Relaxed structures: Pm-3m SrZrO3(100) on F-43m InP(100)

2 cells of SrZrO3(100) on 2 of InP(100), with [01-1] along [001]; the film is strained by +0.5% and +0.5% in the plane and +0.0% along its normal. The learned potential PET-MAD placed the film on the substrate, for up to three pairs of terminations. DFT then relaxed up to 6 Å on each side of the interface, with the rest of the substrate held and the rest of the film rigid, and the same atoms of each slab alone.

The interface (16 In, 30 O, 16 P, 10 Sr and 10 Zr atoms), relaxed in r2SCAN+rVV10:
82
Lattice="4.162 4.162 0 -4.162 4.162 0 0 0 56" pbc="T T F"
In -0.001 0.005 6.859
P 0.001 2.387 7.066
P 0.001 5.946 7.064
In -2.08 6.242 8.619
In 2.078 6.242 8.62
P -2.088 4.161 10.107
P 2.088 4.16 10.108
In 0 0 11.571
In 0 4.162 11.571
P 0 2.081 13.043
P 0 6.243 13.043
In -2.081 2.081 14.514
In 2.081 2.081 14.514
P -2.081 4.162 15.986
P 2.081 4.162 15.986
In 0 0 17.457
In 0 4.162 17.457
P 0 2.081 18.928
P 0 6.243 18.928
In -2.081 2.081 20.4
In 2.081 2.081 20.4
P -2.081 4.162 21.871
P 2.081 4.162 21.871
In 0 0 23.343
In 0 4.162 23.343
P 0 2.095 24.812
P 0 6.229 24.813
In -2.08 2.081 26.292
In 2.081 2.081 26.292
P -2.387 4.161 27.802
P 2.389 4.161 27.801
In 0.001 4.168 28.313
O 0.001 4.211 30.418
Zr -2.161 4.179 30.748
Zr 2.163 4.179 30.748
O -2.048 2.096 30.853
O 2.051 2.096 30.853
O 0.001 8.312 31.17
Sr 0.001 2.198 32.647
Sr 0.001 6.165 32.649
O -1.7 4.173 32.698
O 1.703 4.173 32.698
O 0.001 0.414 34.62
O -1.662 6.263 34.744
O 1.665 6.263 34.744
Zr -2.065 4.173 34.752
Zr 2.068 4.173 34.752
O 0.001 3.744 34.909
Sr 0.001 2.098 36.797
O -2.08 4.178 36.797
O 2.082 4.178 36.797
Sr 0.001 6.26 36.797
O 0.001 0.016 38.867
O -2.08 2.098 38.867
O 2.082 2.098 38.867
Zr -2.08 4.178 38.867
O 0.001 4.178 38.867
Zr 2.082 4.178 38.867
Sr 0.001 2.098 40.937
O -2.08 4.178 40.937
O 2.082 4.178 40.937
Sr 0.001 6.26 40.937
O 0.001 0.016 43.007
O -2.08 2.098 43.007
O 2.082 2.098 43.007
Zr -2.08 4.178 43.007
O 0.001 4.178 43.007
Zr 2.082 4.178 43.007
Sr 0.102 2.213 45.008
Sr 0.102 6.375 45.008
O -2.162 4.088 45.06
O 2.001 4.088 45.06
O -0.003 4.07 47.082
O -2.093 6.213 47.133
O 2.069 6.213 47.133
O -0.003 8.232 47.082
Zr -2.027 4.158 47.169
Zr 2.135 4.158 47.169
Sr 0.259 2.1 48.909
Sr 0.259 6.262 48.909
O -2.347 4.124 49.185
O 1.815 4.124 49.185

The strained slab of Pm-3m SrZrO3(100) alone (30 O, 10 Sr and 10 Zr atoms), relaxed in r2SCAN+rVV10:
50
Lattice="4.162 4.162 0 -4.162 4.162 0 0 0 32" pbc="T T F"
O 0.005 4.209 6.657
O 2.061 2.098 6.948
Zr -2.049 4.181 6.912
Zr 2.051 4.181 6.912
O -2.046 2.097 6.95
O 0.006 8.316 7.106
Sr -0.001 2.144 8.722
Sr 0 6.237 8.728
O -1.783 4.172 8.851
O 1.793 4.169 8.851
O 0.003 0.439 10.783
Zr -2.062 4.177 10.919
Zr 2.064 4.177 10.919
O -1.635 6.264 10.906
O 1.64 6.264 10.903
O 0.002 3.718 11.035
Sr 0.002 2.101 12.955
O -2.079 4.182 12.955
O 2.083 4.182 12.955
Sr 0.002 6.263 12.955
O 0.002 0.02 15.024
O -2.079 2.101 15.024
O 2.083 2.101 15.024
Zr -2.079 4.182 15.024
O 0.002 4.182 15.024
Zr 2.083 4.182 15.024
Sr 0.002 2.101 17.094
O -2.079 4.182 17.094
O 2.083 4.182 17.094
Sr 0.002 6.263 17.094
O 0.002 0.02 19.164
O -2.079 2.101 19.164
O 2.083 2.101 19.164
Zr -2.079 4.182 19.164
O 0.002 4.182 19.164
Zr 2.083 4.182 19.164
Sr 0.103 2.216 21.165
O -2.161 4.091 21.218
O 2.002 4.091 21.218
Sr 0.103 6.378 21.165
O -0.002 4.073 23.239
O -0.002 8.235 23.239
Zr -2.026 4.161 23.326
Zr 2.136 4.161 23.326
O -2.092 6.216 23.291
O 2.07 6.216 23.291
Sr 0.26 2.104 25.067
Sr 0.26 6.266 25.067
O -2.346 4.127 25.343
O 1.816 4.127 25.343

The interface (16 In, 30 O, 16 P, 10 Sr and 10 Zr atoms), relaxed in r2SCAN+rVV10:
82
Lattice="4.162 4.162 0 -4.162 4.162 0 0 0 56" pbc="T T F"
In -0.001 0.005 6.956
P 0.001 2.387 7.163
P 0.001 5.946 7.161
In -2.08 6.242 8.716
In 2.078 6.242 8.717
P -2.088 4.161 10.204
P 2.088 4.16 10.205
In 0 0 11.668
In 0 4.162 11.668
P 0 2.081 13.139
P 0 6.243 13.139
In -2.081 2.081 14.611
In 2.081 2.081 14.611
P -2.081 4.162 16.082
P 2.081 4.162 16.082
In 0 0 17.554
In 0 4.162 17.554
P 0 2.081 19.025
P 0 6.243 19.025
In -2.081 2.081 20.497
In 2.081 2.081 20.497
P -2.081 4.162 21.968
P 2.081 4.162 21.968
In 0 0 23.44
In 0 4.162 23.44
P 0.012 2.093 24.92
P -0.009 6.239 24.891
In -2.051 6.219 26.401
In 2.056 6.21 26.358
P -2.356 4.136 27.926
P 2.375 4.186 27.909
In 0.012 3.952 28.501
O 0.173 3.407 30.555
O -0.175 6.87 30.717
Sr -2.254 5.599 30.76
Sr 1.933 5.635 30.776
O -0.38 1.209 32.426
O -2.113 3.677 32.477
Zr -0.09 7.455 32.611
Zr -0.039 3.372 32.672
O 2.021 2.877 32.847
O 0.429 5.343 32.947
O -0.23 3.099 34.695
O 0.04 7.64 34.708
Sr -2.2 5.297 34.755
Sr 2.144 5.378 34.782
O -0.056 1.194 36.767
O -2.137 3.275 36.767
Zr -0.056 3.275 36.767
O 2.025 3.275 36.767
O -0.056 5.356 36.767
Zr -0.056 7.437 36.767
O -0.056 3.275 38.837
Sr -2.137 5.356 38.837
Sr 2.026 5.356 38.837
O -0.056 7.437 38.837
O -0.056 1.194 40.907
O -2.137 3.275 40.907
Zr -0.056 3.275 40.907
O 2.025 3.275 40.907
O -0.056 5.356 40.907
Zr -0.056 7.437 40.907
O -0.056 3.275 42.977
Sr -2.137 5.356 42.977
Sr 2.026 5.356 42.977
O -0.056 7.437 42.977
O -0.044 1.192 45.019
O -2.133 3.272 45.022
Zr -0.056 3.273 45.016
O 2.029 3.272 45.022
O -0.044 5.354 45.019
Zr -0.056 7.435 45.016
O -0.049 3.272 47.105
O -0.049 7.434 47.105
Sr -2.146 5.351 47.232
Sr 2.016 5.351 47.232
O -0.049 1.189 49.036
O -2.134 3.268 49.037
O 2.029 3.268 49.037
O -0.049 5.351 49.036
Zr -0.059 3.271 49.051
Zr -0.059 7.433 49.051

The strained slab of Pm-3m SrZrO3(100) alone (30 O, 10 Sr and 10 Zr atoms), relaxed in r2SCAN+rVV10:
50
Lattice="4.162 4.162 0 -4.162 4.162 0 0 0 32" pbc="T T F"
O 0.351 3.434 6.793
O -0.192 7.047 6.793
Sr 1.765 5.453 6.978
Sr -2.216 5.638 6.979
O -0.469 1.216 8.612
O -2.139 3.712 8.621
Zr -0.08 3.341 8.781
Zr -0.099 7.481 8.78
O 2.032 2.851 9.031
O 0.392 5.37 9.037
O -0.232 3.15 10.858
Sr -2.175 5.3 10.934
Sr 2.118 5.399 10.932
O 0.07 7.651 10.858
O -0.055 1.212 12.922
O -2.136 3.293 12.922
Zr -0.055 3.293 12.922
O 2.026 3.293 12.922
O -0.055 5.374 12.922
Zr -0.055 7.455 12.922
O -0.055 3.293 14.992
Sr -2.136 5.374 14.992
Sr 2.026 5.374 14.992
O -0.055 7.455 14.992
O -0.055 1.212 17.062
O -2.136 3.293 17.062
Zr -0.055 3.293 17.062
O 2.026 3.293 17.062
O -0.055 5.374 17.062
Zr -0.055 7.455 17.062
O -0.055 3.293 19.132
Sr -2.136 5.374 19.132
Sr 2.026 5.374 19.132
O -0.055 7.455 19.132
O -0.043 1.211 21.174
O -2.133 3.291 21.177
Zr -0.055 3.292 21.171
O 2.029 3.291 21.177
O -0.043 5.373 21.174
Zr -0.055 7.454 21.171
O -0.048 3.291 23.26
O -0.048 7.453 23.26
Sr -2.146 5.37 23.388
Sr 2.017 5.37 23.388
O -0.049 1.208 25.192
O -2.133 3.287 25.192
Zr -0.058 3.289 25.207
O 2.029 3.287 25.192
O -0.049 5.37 25.192
Zr -0.058 7.451 25.207

The interface (16 In, 30 O, 16 P, 10 Sr and 10 Zr atoms), relaxed in r2SCAN+rVV10:
82
Lattice="4.162 4.162 0 -4.162 4.162 0 0 0 57.6" pbc="T T F"
P 0.004 6.188 6.941
In -1.606 6.25 8.764
In 1.603 6.253 8.774
P -2.086 4.17 10.175
P 2.081 4.167 10.172
In -0.003 0.025 11.67
In -0.002 4.137 11.666
P 0 2.081 13.135
P 0 6.243 13.135
In -2.081 2.081 14.606
In 2.081 2.081 14.606
P -2.081 4.162 16.078
P 2.081 4.162 16.078
In 0 0 17.549
In 0 4.162 17.549
P 0 2.081 19.021
P 0 6.243 19.021
In -2.081 2.081 20.492
In 2.081 2.081 20.492
P -2.081 4.162 21.964
P 2.081 4.162 21.964
In 0 0 23.435
In 0 4.162 23.435
P 0 2.081 24.907
P 0 6.243 24.907
In -2.046 2.083 26.388
In 2.047 2.083 26.39
P -2.083 4.163 27.865
P 2.08 4.167 27.865
In -0.003 4.566 29.343
In -0.003 7.931 29.35
P 0.076 2.091 30.448
O 0.058 2.095 32.147
Zr -1.896 6.219 32.188
Zr 2.018 6.219 32.195
O -2.055 4.139 32.252
O 2.177 4.139 32.252
O 0.063 6.191 32.748
Sr 0.062 0.094 34.139
Sr 0.063 4.026 34.146
O -1.697 2.055 34.159
O 1.821 2.055 34.16
O 0.063 6.644 36.128
Zr -2.012 2.06 36.217
O -1.596 4.149 36.208
O 1.721 4.15 36.208
Zr -2.025 6.222 36.215
O 0.062 1.637 36.351
O -2.019 2.064 38.264
Sr -4.1 4.145 38.264
Sr 0.062 4.145 38.264
O -2.019 6.226 38.264
Zr -2.019 2.064 40.333
O 0.062 2.064 40.333
O -2.019 4.145 40.333
O 2.143 4.145 40.333
Zr -2.019 6.226 40.333
O 0.062 6.226 40.333
O -2.019 2.064 42.403
Sr -4.1 4.145 42.403
Sr 0.062 4.145 42.403
O -2.019 6.226 42.403
Zr -2.019 2.064 44.473
O 0.062 2.064 44.473
O -2.019 4.145 44.473
O 2.143 4.145 44.473
Zr -2.019 6.226 44.473
O 0.062 6.226 44.473
Sr -3.999 4.26 46.474
Sr 0.163 4.26 46.474
O -2.1 6.135 46.527
O 2.061 6.135 46.527
O 0.058 1.955 48.549
O 0.058 6.117 48.549
Zr -1.966 2.043 48.635
O -2.032 4.098 48.599
O 2.13 4.098 48.599
Zr -1.967 6.205 48.635
Sr -3.842 4.147 50.376
Sr 0.32 4.147 50.376
O 1.876 2.009 50.652
O 1.876 6.171 50.652
